Relaxed structures from a DFT study of a regular As-As bond near the interface of Al2O3 on As-terminated In0.5Ga0.5As(001)

They can include metastable forms and reference structures, such as a clean host or a free molecule. Learned potentials proposed many of the starting structures, and made any amorphous part.

A reaction's end (Al58As56Ga24H6In24O81), relaxed in HSE06:
249
Lattice="11.849 0 0 0 11.7451 0 -0.5169 -0.4714 31.2563" pbc="T T T"
As 0.923 0.729 0.219
As 7.978 2.104 0.234
As 4.152 4.713 0.199
As 8.108 7.745 0.267
As 10.637 4.811 0.389
H 5.251 5.744 0.403
As 0.65 6.484 0.491
As 3.413 9.291 0.632
As 9.589 9.691 0.65
In 11.801 2.747 1.563
In 5.756 8.701 1.566
Ga 2.624 11.436 1.608
Ga 8.528 0.012 1.749
In 5.719 2.938 1.684
Ga 2.616 5.709 1.889
Ga 8.999 5.926 1.851
In 11.682 8.595 1.878
As 4.104 1.289 3
As 10.089 1.384 3.117
As 7.38 4.408 3.112
As 4.174 7.173 3.19
As 7.234 10.173 3.191
As 1.408 4.112 3.291
As 1.373 10.115 3.31
As 10.131 7.273 3.508
Ga 8.686 2.826 4.582
In 5.649 11.66 4.64
Ga 2.842 2.713 4.667
In 5.712 5.707 4.696
Ga 2.799 8.629 4.682
In 11.581 11.612 4.677
In 11.714 5.638 4.775
Ga 8.639 8.746 4.755
As 1.413 1.289 6.128
As 7.312 1.356 6.081
As 4.125 10.147 6.143
As 4.165 4.192 6.161
As 10.023 4.225 6.162
As 1.441 7.176 6.173
As 7.276 7.224 6.161
As 10.03 10.171 6.201
Ga 8.662 -0.093 7.605
In 5.758 2.766 7.65
In 11.672 2.772 7.601
Ga 2.789 5.692 7.604
Ga 8.668 5.749 7.604
In 5.711 8.697 7.648
In 11.657 8.652 7.619
Ga 2.756 11.581 7.628
As 4.142 1.298 9.104
As 10.058 1.326 9.07
As 1.398 4.262 9.073
As 7.317 4.289 9.099
As 4.128 7.171 9.071
As 10.039 7.2 9.09
As 1.396 10.122 9.102
As 7.322 10.178 9.091
Ga 2.773 2.8 10.535
Ga 8.715 2.816 10.521
In 11.62 5.702 10.549
Ga 2.76 8.614 10.545
In 5.747 -0.137 10.611
In 11.646 -0.138 10.554
In 5.695 5.733 10.582
Ga 8.685 8.705 10.561
As 1.373 1.38 11.995
As 7.356 1.404 12.023
As 10.072 4.206 12.049
As 1.354 7.166 12.01
As 7.292 7.226 12.012
As 4.175 10.047 11.995
As 10.072 10.16 12.049
As 4.121 4.238 12.062
Ga 2.787 -0.156 13.306
Ga 8.649 5.709 13.405
Ga 8.753 -0.021 13.485
Ga 2.668 5.67 13.489
In -0.194 8.654 13.513
In -0.174 2.791 13.604
In 5.789 2.839 13.561
In 5.742 8.64 13.601
As 4.133 1.251 14.796
As 1.421 10.249 14.82
As 4.004 7.118 14.942
As 9.964 7.14 14.873
As 7.396 10.273 14.894
As 10.124 1.341 15.148
As 1.374 4.252 15.144
As 7.308 4.42 15.06
Ga 8.775 8.782 16.308
Ga 2.844 8.864 16.281
In 5.616 -0.197 16.374
Ga 2.772 2.532 16.416
Ga 8.696 2.934 16.471
In 11.518 5.793 16.485
In -0.087 -0.226 16.61
In 5.511 5.722 16.58
As 0.733 7.987 17.494
As 6.57 7.978 17.51
H 8.424 0.326 17.733
As 2.127 0.575 17.784
As 7.316 1.363 17.767
As 4.567 3.511 17.757
As 10.635 9.477 17.908
As 4.673 9.603 17.864
As 9.992 4.512 18.248
H 1.052 7.692 18.945
Al 3.016 3.959 19.446
O 9.606 -0.221 19.742
O 1.417 4.671 19.757
O 6.885 5.912 19.83
Al -0.158 3.757 19.868
Al 6.921 7.856 19.906
O 0.001 1.971 19.965
Al 8.639 5.723 19.977
Al 1.573 1.06 20.08
Al 7.472 1.751 20.195
O 6.947 9.629 20.188
O 4.529 0.361 20.318
O 8.78 7.498 20.398
Al 10.407 1.065 20.504
O 9.138 2.348 20.525
Al 8.339 10.683 20.513
O 3.831 5.174 20.56
Al 5.635 10.833 20.628
O 2.755 2.503 20.655
O 6.105 2.8 20.712
Al 4.508 1.972 20.763
Al 5.483 5.76 20.879
O 7.133 0.175 20.952
Al 2.143 5.848 21.047
O 5.46 7.526 21.091
O 1.133 -0.115 21.279
O 2.645 7.527 21.41
O 11.157 3.876 21.594
O 8.751 4.969 21.604
O 0.405 6.392 21.604
Al 9.843 8.259 21.661
O -0.303 8.892 21.848
O 9.142 9.889 21.873
Al 9.345 3.334 22.019
Al 4.15 8.33 22.014
O 4.743 10.048 22.019
O 10.506 0.756 22.281
O 6.25 5.136 22.404
Al 1.091 7.859 22.388
Al 0.65 10.406 22.366
O 4.424 2.662 22.499
Al 6.188 3.335 22.462
O 2.004 4.77 22.502
O 7.804 2.561 22.649
Al 0.205 4.991 22.633
Al 2.726 3.204 22.739
Al 7.931 5.901 22.921
O 9.272 7.178 22.983
O 1.936 9.406 23.028
Al 9.74 10.862 23.22
Al 11.427 1.857 23.331
O 1.252 2.435 23.302
Al 4.8 10.986 23.584
O 10.115 3.011 23.673
O 4.11 7.734 23.719
O 5.901 0.755 23.755
O 11.413 10.737 23.817
O 8.476 0.031 24.014
Al 7.48 1.492 24.018
O 3.549 0.521 24.123
O 1.246 7.306 24.086
O 7.09 7.048 24.245
O 6.125 3.162 24.313
O -0.391 5.178 24.319
Al 4.647 1.948 24.439
O 8.326 4.862 24.382
O 6.134 10.013 24.371
O 9.05 9.444 24.512
O 3.234 3.3 24.612
Al 8.808 7.723 24.622
Al 2.587 8.579 24.558
Al 5.392 7.19 24.791
Al 9.97 4.299 24.898
O 3.773 9.977 24.853
O -0.009 1.402 25.001
Al 7.715 10.453 24.95
Al 6.683 4.648 25.096
Al 1.544 2.39 25.205
O 5.11 5.484 25.261
Al 0.827 6.098 25.32
Al -0.117 -0.279 25.395
Al 3.036 -0.292 25.678
O 7.907 1.675 25.807
Al 3.6 4.614 25.807
O 2.481 5.903 25.941
O 1.367 10.745 25.933
O 9.586 6.988 25.952
Al 5.328 9.853 25.995
O 1.002 3.681 26.237
O 2.474 1.305 26.284
O 4.951 1.982 26.262
O 5.33 8.096 26.322
O 2.236 8.439 26.311
O 9.871 3.46 26.446
O 10.338 0.054 26.479
Al 9.534 1.675 26.601
O 7.123 10.245 26.585
O 6.824 4.112 26.744
Al 6.565 2.349 26.756
O 0.307 6.711 26.907
O 4.427 11.11 26.888
Al 10.597 7.555 27.243
O 11.156 9.254 27.259
Al 1.147 9.556 27.335
Al 3.512 2.036 27.539
O 3.517 3.857 27.451
Al 2.156 6.987 27.469
Al 1.122 3.656 27.973
Al 10.642 10.829 27.982
Al 5.213 7.624 28.058
O 3.841 6.531 28.25
Al 7.714 10.023 28.244
Al 9.702 3.713 28.305
Al 6.766 4.857 28.342
O 9.387 1.938 28.367
O 6.912 2.04 28.42
O 6.597 6.59 28.43
O 8.42 8.468 28.376
O 0.479 11.126 28.369
O 1.866 2.128 28.617
O 1.784 8.446 28.648
O 11.367 4.104 28.672
O 1.695 5.29 28.7
O 9.068 11.12 28.708
Al 4.765 11.219 28.66
O 8.473 4.921 28.751
O 10.352 6.758 28.83
O 4.715 9.16 28.8
O 4.469 1.342 28.902
Al 3.624 4.894 28.971
O 6.575 11.186 28.98
Al 8.45 6.865 29.099
Al 8.008 0.81 29.193
O 5.435 4.107 29.21
O 2.98 11.034 29.179
Al 1.562 0.456 29.346
Al -0.074 5.731 29.335
Al 3.06 9.273 29.584
Al 5.685 2.368 29.691
H 9.489 9.431 30.477
H 5.28 -0.304 31.143
H 4.672 11.002 31.249

A reaction's end (Al58As56Ga24H6In24O81), relaxed in HSE06:
249
Lattice="11.849 0 0 0 11.7451 0 -0.5169 -0.4714 31.2563" pbc="T T T"
As 7.965 2.178 0.206
As 4.081 4.632 0.19
As 7.779 7.166 0.211
As 1.109 0.868 0.28
As 10.698 4.832 0.405
H 5.161 5.685 0.368
As 0.681 6.519 0.496
As 3.514 9.354 0.638
As 10.074 10.321 0.596
In 5.841 8.659 1.527
In 0.044 2.82 1.604
Ga 2.746 11.476 1.632
In 5.721 2.932 1.684
Ga 8.631 0.214 1.806
Ga 2.643 5.731 1.903
Ga 8.974 5.783 1.891
In 11.709 8.635 1.871
As 4.156 1.31 3.058
As 7.345 10.206 3.087
As 10.169 1.513 3.204
As 7.38 4.341 3.184
As 4.221 7.201 3.18
As 1.451 4.175 3.349
As 1.43 10.139 3.298
As 10.102 7.301 3.422
In 5.748 11.64 4.606
Ga 2.883 2.744 4.703
Ga 8.721 2.856 4.681
In 5.738 5.735 4.709
Ga 2.843 8.656 4.68
Ga 8.677 8.791 4.725
In 11.64 11.633 4.678
In 11.709 5.723 4.759
As 1.45 1.314 6.146
As 7.351 1.343 6.111
As 7.317 7.263 6.148
As 4.184 10.171 6.13
As 4.204 4.223 6.188
As 10.062 4.297 6.194
As 1.471 7.212 6.17
As 10.073 10.192 6.192
Ga 8.705 -0.092 7.622
In 11.702 2.806 7.607
Ga 2.809 5.717 7.611
Ga 8.696 5.799 7.623
In 5.747 8.715 7.648
In 11.692 8.681 7.624
Ga 2.807 11.602 7.624
In 5.795 2.776 7.659
As 4.175 1.317 9.115
As 10.093 1.349 9.073
As 1.427 4.285 9.085
As 7.348 4.312 9.101
As 4.156 7.193 9.071
As 10.072 7.236 9.105
As 1.436 10.148 9.101
As 7.355 10.188 9.102
Ga 2.8 2.817 10.543
Ga 8.742 2.835 10.525
Ga 2.789 8.633 10.547
In -0.17 -0.118 10.554
In 5.779 -0.123 10.617
In 5.717 5.747 10.582
In 11.642 5.72 10.556
Ga 8.713 8.725 10.579
As 1.399 1.396 12.002
As 7.383 1.421 12.028
As 1.379 7.184 12.013
As 7.314 7.237 12.016
As 4.201 10.061 12
As 10.094 4.223 12.057
As 4.145 4.255 12.069
As 10.103 10.183 12.056
Ga 2.809 -0.145 13.309
Ga 8.666 5.721 13.412
Ga 8.777 -0.006 13.492
Ga 2.687 5.685 13.492
In -0.172 8.666 13.517
In -0.156 2.801 13.608
In 5.807 2.85 13.564
In 5.763 8.648 13.605
As 4.15 1.26 14.8
As 1.442 10.259 14.825
As 4.023 7.128 14.947
As 9.984 7.152 14.878
As 7.417 10.281 14.897
As 1.391 4.263 15.148
As 7.323 4.429 15.065
As 10.142 1.354 15.154
Ga 8.795 8.794 16.315
Ga 2.859 8.87 16.288
In 5.632 -0.192 16.371
Ga 2.784 2.539 16.415
Ga 8.708 2.943 16.475
In 11.53 5.798 16.49
In -0.072 -0.22 16.611
In 5.524 5.726 16.585
As 0.751 7.991 17.497
As 6.585 7.982 17.512
H 8.433 0.332 17.731
As 2.137 0.585 17.789
As 7.324 1.368 17.76
As 4.572 3.514 17.765
As 10.655 9.483 17.918
As 4.691 9.611 17.869
As 9.99 4.513 18.243
H 1.074 7.699 18.948
Al 3.004 3.949 19.444
O 9.587 -0.245 19.743
O 1.402 4.657 19.751
O 6.873 5.899 19.828
Al -0.17 3.738 19.861
Al 6.909 7.843 19.909
O -0.013 1.95 19.966
Al 8.628 5.713 19.975
Al 1.561 1.043 20.086
Al 7.458 1.737 20.188
O 6.932 9.611 20.201
O 4.504 0.348 20.323
O 8.767 7.483 20.405
Al 10.39 1.041 20.501
O 9.126 2.33 20.516
Al 8.319 10.668 20.523
O 3.814 5.163 20.563
Al 5.612 10.816 20.618
O 2.738 2.497 20.668
O 6.092 2.788 20.705
Al 4.495 1.96 20.76
O 7.11 0.163 20.942
Al 5.469 5.745 20.875
Al 2.122 5.838 21.042
O 5.442 7.509 21.086
O 1.121 -0.133 21.283
O 2.623 7.518 21.407
O 11.138 3.863 21.582
O 8.738 4.957 21.601
O 0.382 6.384 21.594
Al 9.827 8.244 21.668
O -0.323 8.879 21.856
O 9.122 9.872 21.882
Al 9.33 3.318 22.006
Al 4.132 8.314 22.008
O 4.725 10.03 22.017
O 10.49 0.728 22.277
O 6.238 5.121 22.4
Al 1.071 7.842 22.394
Al 0.629 10.392 22.372
O 4.411 2.652 22.494
Al 6.176 3.321 22.455
O 1.977 4.756 22.494
O 7.79 2.543 22.639
Al 0.179 4.983 22.622
Al 2.704 3.187 22.707
Al 7.92 5.89 22.918
O 9.263 7.165 22.995
O 1.906 9.386 23.042
Al 9.716 10.836 23.235
Al 11.41 1.832 23.321
O 1.234 2.416 23.286
Al 4.782 10.97 23.581
O 5.878 0.742 23.738
O 10.097 2.984 23.656
O 4.091 7.715 23.71
O 11.395 10.726 23.828
O 8.455 0.014 24.023
Al 7.457 1.473 24.009
O 3.528 0.503 24.108
O 1.234 7.266 24.085
O 7.073 7.036 24.233
O 6.116 3.141 24.304
O 11.427 5.162 24.306
Al 4.622 1.935 24.419
O 8.315 4.848 24.379
O 6.116 10.014 24.387
O 9.028 9.435 24.523
O 3.212 3.293 24.592
Al 8.783 7.713 24.629
Al 2.565 8.55 24.562
Al 5.374 7.167 24.774
O 3.745 9.958 24.849
Al 9.954 4.264 24.88
O -0.029 1.399 24.999
Al 7.696 10.444 24.981
Al 6.672 4.627 25.088
Al 1.525 2.394 25.181
O 5.1 5.461 25.245
Al 0.825 6.04 25.318
Al -0.132 -0.281 25.4
Al 3.01 -0.301 25.663
O 7.877 1.645 25.805
Al 3.589 4.601 25.79
O 2.488 5.905 25.938
O 9.529 7.008 25.992
Al 5.296 9.83 25.995
O 1.342 10.748 25.963
O 4.92 1.976 26.244
O 0.984 3.711 26.196
O 2.449 1.305 26.255
O 5.294 8.072 26.298
O 2.202 8.434 26.316
O 9.854 3.429 26.427
O 10.318 0.036 26.478
Al 9.502 1.648 26.597
O 7.095 10.203 26.616
Al 6.535 2.328 26.743
O 6.81 4.084 26.731
O 0.295 6.681 26.892
O 4.409 11.115 26.863
Al 10.606 7.523 27.241
O 11.132 9.232 27.283
O 3.481 3.849 27.433
Al 1.125 9.551 27.356
Al 3.481 2.032 27.516
Al 2.14 6.978 27.469
Al 1.103 3.661 27.942
Al 5.199 7.599 28.03
Al 10.601 10.811 27.986
Al 9.684 3.693 28.278
Al 6.743 4.826 28.328
O 3.821 6.518 28.257
O 6.589 6.56 28.347
Al 7.649 10.013 28.299
O 9.354 1.927 28.358
O 6.869 2.026 28.41
O 0.431 11.118 28.411
O 1.83 2.123 28.572
O 11.345 4.09 28.648
O 8.329 8.475 28.559
Al 4.733 11.225 28.628
O 8.453 4.885 28.736
O 1.669 5.28 28.694
O 1.773 8.437 28.659
O 9.014 11.124 28.689
O 10.323 6.738 28.829
O 4.705 9.146 28.756
O 4.428 1.337 28.887
Al 3.596 4.875 28.963
O 6.517 11.191 29.021
Al 8.415 6.818 29.102
Al 7.971 0.816 29.192
O 5.392 4.093 29.186
O 2.963 11.022 29.154
Al 1.556 0.462 29.334
Al -0.106 5.704 29.352
Al 3.068 9.264 29.575
Al 5.642 2.359 29.685
H 10.36 10.474 30.754
H 6.379 5.548 31.023
H 8.586 9.023 31.045
